Relaxed structures from a DFT study of these cases:
- tricarbonyl(trimethylenemethane)ruthenium adsorbed on a full inhibitor layer of 3-hexyne (bound by hexyne + H* → C6H11*; 2.7 per nm²) on amorphous TiO2 with 4.1 OH per nm²
- the reaction O-H* + Ru(tmm)(CO)3 → O-Ru(CO)3(tmm·H)* (Ru(tmm)(CO)3 = tricarbonyl(trimethylenemethane)ruthenium) at a full inhibitor layer of 3-hexyne (bound by hexyne + H* → C6H11*; 2.7 per nm²) on amorphous TiO2 with 4.1 OH per nm²
- the reaction Ru(tmm)(CO)3 → Ru(tmm)(CO)2* + CO (Ru(tmm)(CO)3 = tricarbonyl(trimethylenemethane)ruthenium) at a full inhibitor layer of 3-hexyne (bound by hexyne + H* → C6H11*; 2.7 per nm²) on amorphous TiO2 with 4.1 OH per nm²
- tricarbonyl(trimethylenemethane)ruthenium adsorbed on a full inhibitor layer of 3-hexyne (bound by hexyne + H* → C6H11*; 2.7 per nm²), less one molecule per cell, on amorphous TiO2 with 4.1 OH per nm²
- the reaction O-H* + Ru(tmm)(CO)3 → O-Ru(CO)3(tmm·H)* (Ru(tmm)(CO)3 = tricarbonyl(trimethylenemethane)ruthenium) at a full inhibitor layer of 3-hexyne (bound by hexyne + H* → C6H11*; 2.7 per nm²), less one molecule per cell, on amorphous TiO2 with 4.1 OH per nm²
- the reaction Ru(tmm)(CO)3 → Ru(tmm)(CO)2* + CO (Ru(tmm)(CO)3 = tricarbonyl(trimethylenemethane)ruthenium) at a full inhibitor layer of 3-hexyne (bound by hexyne + H* → C6H11*; 2.7 per nm²), less one molecule per cell, on amorphous TiO2 with 4.1 OH per nm²

They can include metastable forms and reference structures, such as a clean host or a free molecule. Learned potentials proposed many of the starting structures, and made any amorphous part.

A slab (C31H52O78RuTi36), relaxed in r2SCAN+rVV10 with the first 47 atoms held:
198
Lattice="13 0 0 -6.5 11.2583 0 0 0 32.5" pbc="T T F"
O 7.145 3.862 6
O -3.152 5.491 6.403
O 4.19 3.112 6.476
O 3.922 0.177 6.751
Ti 8.773 4.061 6.781
O -2.293 8.465 6.923
O 9.6 2.466 7.042
Ti 5.65 3.967 7.07
Ti -2.344 6.75 7.476
Ti 3.905 1.723 7.724
O 5.365 5.664 7.66
Ti -2.189 10.043 7.885
O -0.652 6.258 7.987
Ti 9.406 1.253 8.396
O 8.118 4.448 8.43
O 4.618 8.38 8.356
O 4.009 11.092 8.418
O 5.609 2.754 8.466
O 7.615 0.843 8.588
O 2.293 1.978 8.579
O -0.467 9.516 8.633
O -3.709 9.711 8.83
Ti 5.281 6.845 9.042
O 4.681 0.531 9.054
O -3.212 6.684 9.059
O 7.301 7.459 9.077
O 1.489 4.777 9.332
O 6.505 10.214 9.358
Ti 4.756 9.804 9.48
Ti 6.247 1.338 9.596
Ti 8.244 5.801 9.605
Ti 0.101 5.889 9.558
Ti -5.105 9.102 9.731
O 9.809 2.031 9.945
O 3.756 6.204 9.909
Ti 1.299 1.832 10.098
Ti 0.307 9.35 10.187
O 2.165 9.78 10.227
O -0.526 1.768 10.281
O 6.402 5.481 10.282
O 0.693 7.411 10.531
Ti 2.87 4.807 10.566
O -1.097 5.112 10.661
O 4.293 3.589 10.766
O 5.373 8.192 10.752
O -0.17 11.157 10.923
O 1.778 0.325 10.963
O 6.799 2.564 11.1
Ti 10.99 1.439 11.21
O 8.911 5.056 11.154
O 1.781 3.093 11.336
O -1.323 8.972 11.328
O 4.368 10.754 11.261
Ti 5.834 4.221 11.413
O -4.49 8.744 11.455
Ti -2.434 4.896 11.828
Ti 2.651 10.181 11.972
O 1.955 5.51 12.129
O 10.58 3.015 12.22
Ti -2.875 8.567 12.218
O 8.732 0.73 12.279
O 4.679 5.588 12.31
Ti 1.548 7.324 12.294
O 3.149 8.142 12.34
O -2.376 6.776 12.425
Ti 5.092 7.518 12.361
O 0.955 9.344 12.449
Ti 2.224 0.112 12.718
Ti -0.712 10.409 12.673
O -2.671 10.512 12.726
Ti 7.411 1.893 12.803
O 6.845 6.975 12.896
O 11.966 1.182 13.083
Ti 1.897 3.443 13.223
O 6.338 3.908 13.318
O 6.142 0.825 13.37
O 5.597 9.002 13.383
O 2.382 1.69 13.506
O -1.989 4.806 13.732
O -5.5 10.413 13.664
Ti -1.476 2.946 13.945
Ti 7.427 8.362 13.855
Ti 5.479 10.814 13.923
O 0.651 7.06 13.962
O -3.631 8.237 13.969
O 3.565 10.393 14.018
O 0.348 3.517 14.059
Ti 4.78 5.022 14.088
H 0.32 6.157 14.094
O 3.266 4.094 14.286
Ti -2.731 6.48 14.3
O -0.942 9.45 14.275
O 8.079 2.482 14.488
O 4.392 6.756 14.539
O 8.644 5.682 14.611
Ti 7.574 4.348 15.02
H 3.941 1.342 15.271
O 10.652 2.451 15.332
H 1.218 1.235 15.359
H 5.518 2.092 15.372
O -1.446 6.871 15.447
Ti -0.253 8.351 15.479
O 5.997 5.164 15.598
O 6.958 7.968 15.557
O 1.519 8.985 15.655
Ti 3.108 9.751 15.692
O 5.779 11.053 15.672
H 5.333 0.387 15.82
C 4.867 1.369 15.857
Ti 5.429 7.163 16.07
Ti 8.726 2.067 16.271
C 1.18 1.054 16.431
O 4.279 8.617 16.365
O 8.403 3.842 16.565
H -3.566 8.109 16.584
O 9.653 0.146 16.718
H 2.167 0.68 16.714
C -6.327 11.228 16.684
H 1.639 3.127 16.83
H 4.731 3.88 16.835
H -0.084 2.757 16.902
C 0.91 2.377 17.146
O 7.331 1.538 17.159
C 4.508 1.78 17.238
H 8.799 6.575 17.203
O -0.88 8.84 17.15
H 3.074 5.987 17.251
H 10.75 2.322 17.422
C -3.709 7.508 17.484
C 4.467 3.142 17.577
H 0.645 5.465 17.559
H -1.838 6.465 17.63
H 5.841 9.697 17.818
C 6.61 10.461 17.781
O 5.449 6.699 17.863
C 9.922 0.486 18.002
H -1.895 11.037 18.002
H -4.396 8.06 18.126
H 2.437 8.895 18.109
H 0.979 2.266 18.231
H 0.762 7.108 18.212
C -2.382 7.232 18.184
C 4.418 0.813 18.261
C 10.338 1.749 18.254
C 3.249 6.033 18.328
C -1.497 8.437 18.292
H 1.232 10.175 18.295
H 3.799 3.497 18.351
C 0.769 6.049 18.477
H -4.554 11.108 18.646
C 4.478 6.38 18.742
Ru 6.161 2.182 18.776
C 2.097 9.701 18.762
H -2.416 4.385 18.891
C -5.465 10.588 18.947
C 7.288 3.746 19.012
C 3.21 10.701 19.047
H 3.752 0.966 19.103
H -0.097 5.861 19.111
H 4.166 10.171 19.133
H -0.848 3.639 19.19
C 2.07 5.688 19.181
H -2.562 6.83 19.182
O 7.873 4.676 19.311
H -5.148 9.589 19.265
H 2.055 4.613 19.422
C -1.289 9.12 19.43
H -0.593 9.948 19.388
C 10.471 2.352 19.625
C -1.87 3.723 19.566
H 1.765 9.224 19.686
H 0.147 1.067 19.909
H 5.941 8.353 19.912
C 7.011 1.028 20.042
H 3.067 11.199 20.005
H 9.485 2.438 20.098
H 2.122 6.208 20.142
C 0.425 0.042 20.159
C 5.109 2.775 20.194
C 4.925 6.462 20.172
H 11.052 1.693 20.276
H 5.832 5.86 20.275
H -1.833 4.193 20.55
H 6.025 10.788 20.508
C 5.234 7.894 20.605
H 4.324 8.498 20.618
H -2.766 8.188 20.676
H 4.17 6.02 20.823
C -1.891 8.836 20.767
H 1.134 0.071 20.99
O 7.341 0.418 20.953
O 4.464 3.131 21.07
H -2.257 9.776 21.199
H -0.534 7.249 21.357
H 5.672 7.919 21.604
C -0.881 8.212 21.736
H -0.007 8.858 21.849
H -1.317 8.057 22.725

A slab (C31H52O78RuTi36), relaxed in r2SCAN+rVV10 with the first 47 atoms held:
198
Lattice="13 0 0 -6.5 11.2583 0 0 0 32.5" pbc="T T F"
O 7.145 3.862 6
O -3.152 5.491 6.403
O 4.19 3.112 6.476
O 3.922 0.177 6.751
Ti 8.773 4.061 6.781
O -2.293 8.465 6.923
O 9.6 2.466 7.042
Ti 5.65 3.967 7.07
Ti -2.344 6.75 7.476
Ti 3.905 1.723 7.724
O 5.365 5.664 7.66
Ti -2.189 10.043 7.885
O -0.652 6.258 7.987
Ti 9.406 1.253 8.396
O 8.118 4.448 8.43
O 4.618 8.38 8.356
O 4.009 11.092 8.418
O 5.609 2.754 8.466
O 7.615 0.843 8.588
O 2.293 1.978 8.579
O -0.467 9.516 8.633
O -3.709 9.711 8.83
Ti 5.281 6.845 9.042
O 4.681 0.531 9.054
O -3.212 6.684 9.059
O 7.301 7.459 9.077
O 1.489 4.777 9.332
O 6.505 10.214 9.358
Ti 4.756 9.804 9.48
Ti 6.247 1.338 9.596
Ti 8.244 5.801 9.605
Ti 0.101 5.889 9.558
Ti -5.105 9.102 9.731
O 9.809 2.031 9.945
O 3.756 6.204 9.909
Ti 1.299 1.832 10.098
Ti 0.307 9.35 10.187
O 2.165 9.78 10.227
O -0.526 1.768 10.281
O 6.402 5.481 10.282
O 0.693 7.411 10.531
Ti 2.87 4.807 10.566
O -1.097 5.112 10.661
O 4.293 3.589 10.766
O 5.373 8.192 10.752
O -0.17 11.157 10.923
O 1.778 0.325 10.963
O 6.776 2.588 11.071
Ti 10.992 1.4 11.189
O 8.897 5.043 11.158
O 1.81 3.09 11.318
O -1.366 8.983 11.325
O 4.394 10.703 11.286
O -4.399 8.714 11.413
Ti 5.801 4.274 11.457
Ti -2.46 4.942 11.829
Ti 2.655 10.141 11.971
O 10.701 3.041 12.116
O 1.96 5.513 12.101
O 8.775 0.726 12.153
Ti 1.527 7.308 12.294
Ti -2.87 8.561 12.316
O 4.706 5.602 12.426
Ti 5.101 7.507 12.368
O 3.139 8.118 12.37
O 0.945 9.346 12.442
O -2.404 6.754 12.525
Ti 2.131 0.086 12.738
Ti 7.454 1.858 12.672
Ti -0.761 10.407 12.65
O -2.723 10.565 12.758
O 6.835 7.006 12.967
O 11.934 1.174 13.069
Ti 1.842 3.426 13.168
O 6.369 3.922 13.322
O 6.233 0.777 13.433
O 2.106 1.667 13.564
O 5.435 8.913 13.571
O -5.603 10.32 13.588
Ti -1.469 2.971 13.832
O -2.305 4.697 13.781
O 0.22 3.743 13.868
O 0.54 6.934 13.886
Ti 5.381 10.79 13.947
H 0.258 6.008 13.981
O -3.743 8.184 14.04
Ti 7.326 8.352 14.039
O 3.452 10.478 14.032
O 8.365 2.587 14.141
O -1.062 9.281 14.111
O 3.256 4.018 14.152
Ti 4.802 4.906 14.252
Ti -2.914 6.42 14.403
H 7.159 0.384 14.836
O 4.392 6.566 14.85
Ti 7.551 4.152 15.037
O 8.495 5.667 14.989
H 3.932 2.157 15.328
O 10.768 2.301 15.303
H 0.358 1.949 15.358
Ti -0.327 8.239 15.37
O 7.876 0.339 15.499
O -1.572 6.776 15.475
O 1.451 8.831 15.532
O 5.763 11.101 15.645
O 6.813 8.02 15.726
Ti 2.705 10.056 15.688
Ti 9.081 1.848 15.834
O 5.907 4.467 15.765
H -2.969 10.089 15.877
Ti 5.088 7.592 16.213
C 4.113 1.815 16.338
H 4.458 0.795 16.439
C 0.461 1.775 16.426
H 2.825 4.228 16.373
O 4.048 9.027 16.397
H -4.654 9.869 16.371
O 8.38 3.307 16.507
H 1.537 1.667 16.57
C -0.157 0.442 16.715
C -3.629 9.926 16.73
H 0.357 3.9 16.765
H -3.411 7.792 16.805
O 9.661 0.339 17.032
O -0.929 8.867 16.957
C -0.038 2.986 17.213
H -1.121 3.051 17.208
C 3.071 3.795 17.334
C 3.385 2.407 17.415
H 2.484 6.552 17.402
H -3.561 10.79 17.392
C -3.26 8.648 17.469
Ru 5.245 3.227 17.624
O 5.028 6.836 17.842
C -1.838 8.648 17.942
C 6.403 11.066 17.894
C 6.522 1.931 17.966
H 5.949 10.084 17.987
H 10.011 2.606 18.177
H 2.595 4.249 18.191
O 7.079 0.98 18.31
H 0.294 2.964 18.251
C 9.173 5.562 18.343
H 2.043 8.023 18.268
H -3.934 8.486 18.311
C 9.948 0.524 18.374
O -2.741 5.256 18.368
C 2.195 6.949 18.378
H 1.236 6.5 18.647
H 3.766 9.698 18.555
C 3.86 2.019 18.724
H 1.274 1.161 18.795
H 4.186 0.995 18.882
C 10.101 1.761 18.855
C 0.535 0.419 19.103
C 5.849 4.261 19.088
C 4.624 7.138 19.108
C -1.399 8.474 19.198
H 1.365 10.084 19.247
C 3.497 10.533 19.198
H -0.323 8.521 19.344
C 3.249 6.637 19.438
H 6.47 7.952 19.517
H -4.486 10.151 19.546
H 3.429 2.506 19.592
H 3.323 5.552 19.569
H -0.233 0.974 19.66
C 5.487 7.741 19.932
C 2.195 10.221 19.939
H 4.311 10.628 19.921
C -5.302 10.678 20.043
O 6.193 4.688 20.101
H -3.28 8.16 20.178
C 10.295 2.129 20.29
H 8.765 3.681 20.328
H 11.137 2.829 20.372
H 2.941 7.046 20.401
C -2.219 8.245 20.423
H 6.984 9.937 20.4
H 2.313 9.307 20.526
H 1.921 11.032 20.615
H 10.563 1.25 20.882
H 8.196 2.109 20.861
C 9.049 2.79 20.89
H -1.935 7.285 20.872
H -4.886 11.188 20.914
H -2.319 10.319 21.059
C 5.292 8.059 21.378
H 5.193 9.145 21.52
C -2.013 9.351 21.461
H -0.96 9.43 21.74
H 4.364 7.623 21.751
H 9.221 3.086 21.926
H 7.404 8.016 21.884
H 6.575 6.481 22.134
C 6.468 7.562 22.222
H -2.59 9.156 22.367
H 6.333 7.817 23.274

A slab (C30H52O77RuTi36), relaxed in r2SCAN+rVV10 with the first 47 atoms held:
196
Lattice="13 0 0 -6.5 11.2583 0 0 0 32.5" pbc="T T F"
O 7.145 3.862 6
O -3.152 5.491 6.403
O 4.19 3.112 6.476
O 3.922 0.177 6.751
Ti 8.773 4.061 6.781
O -2.293 8.465 6.923
O 9.6 2.466 7.042
Ti 5.65 3.967 7.07
Ti -2.344 6.75 7.476
Ti 3.905 1.723 7.724
O 5.365 5.664 7.66
Ti -2.189 10.043 7.885
O -0.652 6.258 7.987
Ti 9.406 1.253 8.396
O 8.118 4.448 8.43
O 4.618 8.38 8.356
O 4.009 11.092 8.418
O 5.609 2.754 8.466
O 7.615 0.843 8.588
O 2.293 1.978 8.579
O -0.467 9.516 8.633
O -3.709 9.711 8.83
Ti 5.281 6.845 9.042
O 4.681 0.531 9.054
O -3.212 6.684 9.059
O 7.301 7.459 9.077
O 1.489 4.777 9.332
O 6.505 10.214 9.358
Ti 4.756 9.804 9.48
Ti 6.247 1.338 9.596
Ti 8.244 5.801 9.605
Ti 0.101 5.889 9.558
Ti -5.105 9.102 9.731
O 9.809 2.031 9.945
O 3.756 6.204 9.909
Ti 1.299 1.832 10.098
Ti 0.307 9.35 10.187
O 2.165 9.78 10.227
O -0.526 1.768 10.281
O 6.402 5.481 10.282
O 0.693 7.411 10.531
Ti 2.87 4.807 10.566
O -1.097 5.112 10.661
O 4.293 3.589 10.766
O 5.373 8.192 10.752
O -0.17 11.157 10.923
O 1.778 0.325 10.963
O 6.779 2.59 11.065
Ti 10.991 1.401 11.19
O 8.896 5.042 11.157
O 1.81 3.091 11.316
O -1.359 8.981 11.342
O 4.398 10.701 11.289
O -4.405 8.715 11.413
Ti 5.803 4.272 11.455
Ti -2.46 4.941 11.828
Ti 2.655 10.145 11.971
O 8.78 0.729 12.15
O 10.702 3.042 12.115
O 1.963 5.511 12.104
Ti 1.531 7.31 12.294
Ti -2.876 8.561 12.312
O 4.71 5.6 12.433
Ti 5.105 7.503 12.365
O 3.143 8.115 12.368
O 0.95 9.345 12.445
O -2.406 6.756 12.523
Ti 2.135 0.081 12.737
Ti 7.459 1.865 12.669
Ti -0.755 10.405 12.664
O -2.719 10.556 12.765
O 6.842 7.006 12.964
O 11.932 1.176 13.067
Ti 1.846 3.427 13.166
O 6.379 3.915 13.312
O 6.241 0.785 13.43
O 2.11 1.664 13.555
O 5.437 8.904 13.572
O -5.601 10.317 13.586
Ti -1.464 2.975 13.831
O -2.301 4.7 13.779
O 0.225 3.743 13.867
O 0.549 6.945 13.892
Ti 5.38 10.784 13.933
H 0.259 6.021 13.986
O -3.737 8.193 14.041
Ti 7.328 8.348 14.042
O 3.456 10.472 14.026
O 8.385 2.592 14.134
O 3.259 4.009 14.158
O -1.03 9.324 14.159
Ti 4.804 4.899 14.257
Ti -2.911 6.424 14.399
H 7.177 0.39 14.835
O 4.396 6.552 14.873
Ti 7.564 4.152 15.023
O 8.49 5.677 14.973
H 0.355 1.92 15.327
O 10.787 2.317 15.314
H 3.851 2.117 15.376
Ti -0.307 8.238 15.389
O 7.896 0.348 15.494
O -1.564 6.783 15.462
O 1.472 8.838 15.54
O 5.756 11.085 15.632
O 6.812 8.016 15.73
Ti 2.719 10.066 15.694
Ti 9.096 1.862 15.834
O 5.913 4.438 15.754
H -2.988 9.965 16.006
Ti 5.089 7.594 16.226
C 0.487 1.742 16.391
C 4.052 1.79 16.388
H 2.822 4.225 16.387
O 4.055 9.032 16.411
H 4.371 0.763 16.502
H 1.565 1.62 16.505
O 8.388 3.321 16.499
H -4.643 9.722 16.581
C -0.147 0.42 16.694
H 0.331 3.871 16.702
H -3.335 7.651 16.948
C -3.603 9.788 16.891
O 9.68 0.36 17.036
O -0.874 8.801 17.012
C 0.018 2.95 17.199
H -1.063 2.969 17.301
C 3.085 3.818 17.354
H 2.514 6.543 17.389
C 3.374 2.427 17.47
Ru 5.262 3.209 17.598
C -3.18 8.511 17.606
H -3.507 10.651 17.552
C 6.506 1.88 17.928
O 5.045 6.854 17.865
C 6.403 11.055 17.879
C -1.742 8.551 18.027
H 5.929 10.085 17.982
H 9.943 2.653 18.184
H 0.452 2.959 18.197
H 2.641 4.307 18.208
H 2.072 8.027 18.231
O 7.046 0.92 18.275
C 9.94 0.564 18.381
C 2.211 6.952 18.355
H -3.812 8.335 18.476
H 1.242 6.517 18.611
H 3.805 9.746 18.596
H 1.369 1.064 18.757
C 3.88 2.068 18.776
C 10.047 1.807 18.861
H 4.184 1.042 18.957
C 6.018 4.282 18.962
C 0.558 0.405 19.078
C 4.625 7.138 19.129
H 1.391 10.065 19.234
C 3.505 10.586 19.22
C -1.261 8.404 19.27
C 3.241 6.646 19.438
H -0.184 8.489 19.387
H -0.168 1.053 19.589
H 3.485 2.591 19.64
H 3.306 5.562 19.589
H 6.464 7.951 19.581
H -4.662 9.992 19.617
H -2.369 4.278 19.924
O 6.513 4.758 19.887
C 2.197 10.255 19.942
C 5.475 7.728 19.975
H 4.301 10.715 19.959
H -0.928 3.286 20.125
C -5.4 10.651 20.079
C 10.201 2.187 20.301
H -3.1 8.023 20.306
H 2.916 7.072 20.387
C -1.947 3.441 20.484
C -2.043 8.186 20.522
H 6.8 10.03 20.48
H 2.329 9.367 20.565
H 1.876 11.081 20.579
H 9.209 2.375 20.733
H 10.621 1.356 20.876
H -4.917 11.158 20.916
H -1.691 7.27 21.013
H -2.271 10.277 21.058
C 5.253 8.022 21.423
H -1.897 3.733 21.533
C -1.887 9.355 21.499
H 5.128 9.103 21.58
H -0.835 9.521 21.742
H 4.33 7.56 21.776
H 7.357 8.021 21.96
H 6.565 6.46 22.161
C 6.429 7.536 22.273
H -2.426 9.168 22.43
H 6.272 7.762 23.329

A slab (C25H42O78RuTi36), relaxed in r2SCAN+rVV10 with the first 47 atoms held:
182
Lattice="13 0 0 -6.5 11.2583 0 0 0 32.5" pbc="T T F"
O 7.145 3.862 6
O -3.152 5.491 6.403
O 4.19 3.112 6.476
O 3.922 0.177 6.751
Ti 8.773 4.061 6.781
O -2.293 8.465 6.923
O 9.6 2.466 7.042
Ti 5.65 3.967 7.07
Ti -2.344 6.75 7.476
Ti 3.905 1.723 7.724
O 5.365 5.664 7.66
Ti -2.189 10.043 7.885
O -0.652 6.258 7.987
Ti 9.406 1.253 8.396
O 8.118 4.448 8.43
O 4.618 8.38 8.356
O 4.009 11.092 8.418
O 5.609 2.754 8.466
O 7.615 0.843 8.588
O 2.293 1.978 8.579
O -0.467 9.516 8.633
O -3.709 9.711 8.83
Ti 5.281 6.845 9.042
O 4.681 0.531 9.054
O -3.212 6.684 9.059
O 7.301 7.459 9.077
O 1.489 4.777 9.332
O 6.505 10.214 9.358
Ti 4.756 9.804 9.48
Ti 6.247 1.338 9.596
Ti 8.244 5.801 9.605
Ti 0.101 5.889 9.558
Ti -5.105 9.102 9.731
O 9.809 2.031 9.945
O 3.756 6.204 9.909
Ti 1.299 1.832 10.098
Ti 0.307 9.35 10.187
O 2.165 9.78 10.227
O -0.526 1.768 10.281
O 6.402 5.481 10.282
O 0.693 7.411 10.531
Ti 2.87 4.807 10.566
O -1.097 5.112 10.661
O 4.293 3.589 10.766
O 5.373 8.192 10.752
O -0.17 11.157 10.923
O 1.778 0.325 10.963
O 6.781 2.575 11.064
Ti 10.988 1.418 11.198
O 8.898 5.035 11.155
O 1.806 3.08 11.344
O -1.388 8.989 11.259
O 4.388 10.719 11.279
Ti 5.804 4.263 11.447
O -4.378 8.761 11.425
Ti -2.457 4.947 11.833
Ti 2.66 10.142 11.964
O 10.702 3.049 12.14
O 1.96 5.515 12.102
O 8.765 0.732 12.157
Ti 1.52 7.297 12.29
Ti -2.826 8.571 12.329
O 4.688 5.598 12.377
Ti 5.078 7.514 12.37
O 3.128 8.134 12.358
O 0.934 9.361 12.438
O -2.438 6.759 12.525
Ti -0.759 10.429 12.607
Ti 2.133 0.067 12.726
Ti 7.449 1.862 12.678
O -2.703 10.616 12.732
O 6.805 6.993 12.985
O 11.896 1.178 13.103
Ti 1.85 3.384 13.212
O 6.33 3.878 13.308
O 6.247 0.753 13.453
O 5.435 8.946 13.541
O 2.123 1.63 13.587
O -5.604 10.323 13.609
O -2.251 4.733 13.784
Ti -1.484 2.993 13.882
O 0.518 6.907 13.86
O -1.183 9.119 13.906
O 0.234 3.67 13.951
H 0.274 5.975 13.983
Ti 7.31 8.348 14.04
O 3.458 10.488 14.024
Ti 5.403 10.806 13.967
O 8.375 2.609 14.132
O -3.783 8.174 14.056
O 3.232 3.993 14.226
Ti 4.75 4.946 14.199
Ti -2.938 6.431 14.427
O 4.302 6.657 14.699
H 7.102 0.391 14.899
O 8.518 5.612 15.018
Ti 7.474 4.166 15.05
Ti -0.399 8.27 15.279
O 10.751 2.422 15.4
O 7.834 0.352 15.545
O -1.616 6.818 15.514
O 1.352 8.864 15.511
H -3.308 10.176 15.479
O 5.822 11.18 15.649
O 5.866 4.688 15.659
O 6.757 8.016 15.724
Ti 2.678 10.051 15.65
Ti 9.029 1.873 15.812
H 1.374 1.382 15.853
H 3.679 1.286 15.974
H 5.169 0.351 16.077
Ti 5.024 7.55 16.129
H -0.003 2.357 16.278
O 3.985 9.002 16.37
C 4.191 0.501 16.535
O 8.138 3.205 16.544
C -3.113 10.458 16.521
C 0.669 1.586 16.666
O -1.125 9.148 16.693
C -0.147 0.341 16.834
O 9.717 0.331 16.875
H -4.082 10.594 17.004
H 0.467 5.126 17.104
H 10.622 0.305 17.234
C -2.389 9.316 17.171
H 2.401 7.144 17.474
H 4.351 0.859 17.554
H 1.996 3.005 17.561
H 8.169 6.638 17.593
H -0.07 6.716 17.661
O 4.884 6.658 17.693
H 5.46 9.987 17.735
C 1.414 2.135 17.874
C 6.058 10.872 17.928
C 0.23 5.718 17.993
H 6.716 0.982 18.142
H 4.502 3.374 18.141
C -2.84 8.472 18.108
H 6.03 4.243 18.241
C 2.616 6.39 18.23
H -4.889 9.083 18.178
H 2.108 1.411 18.298
C 3.903 6.074 18.436
H -2.14 7.707 18.437
H 0.253 9.784 18.361
H -0.641 5.272 18.478
C 8.239 6.976 18.629
H 0.733 2.46 18.66
C -4.209 8.402 18.695
C 5.164 3.919 18.818
C 1.427 5.814 18.934
C 7.343 1.047 19.024
H 7.241 6.913 19.066
H 7.751 2.026 19.242
H 8.891 6.282 19.167
C 0.895 9.902 19.226
H 1.659 4.828 19.344
C 4.44 5.11 19.446
C 1.568 11.143 19.434
C 6.426 11.088 19.369
H -5.49 11.144 19.492
H 5.502 3.229 19.593
H 1.341 8.998 19.626
H 12.535 0.787 19.729
H -4.181 8.725 19.745
H 1.145 6.439 19.792
H 6.288 8.996 19.92
O 3.563 0.01 19.997
H 3.624 4.768 20.085
H 5.136 5.655 20.093
H 4.788 9.894 20.135
C 5.874 9.957 20.231
C -1.829 11.225 20.288
C 8.746 0.011 20.687
Ru 0.008 11.246 20.811
H 9.189 0.964 20.951
H 2.707 10.392 21.124
H 6.117 10.106 21.284
C 6.341 1.526 21.927
C -0.141 9.912 22.176
O 6.274 2.475 22.564
O -0.199 9.092 22.972
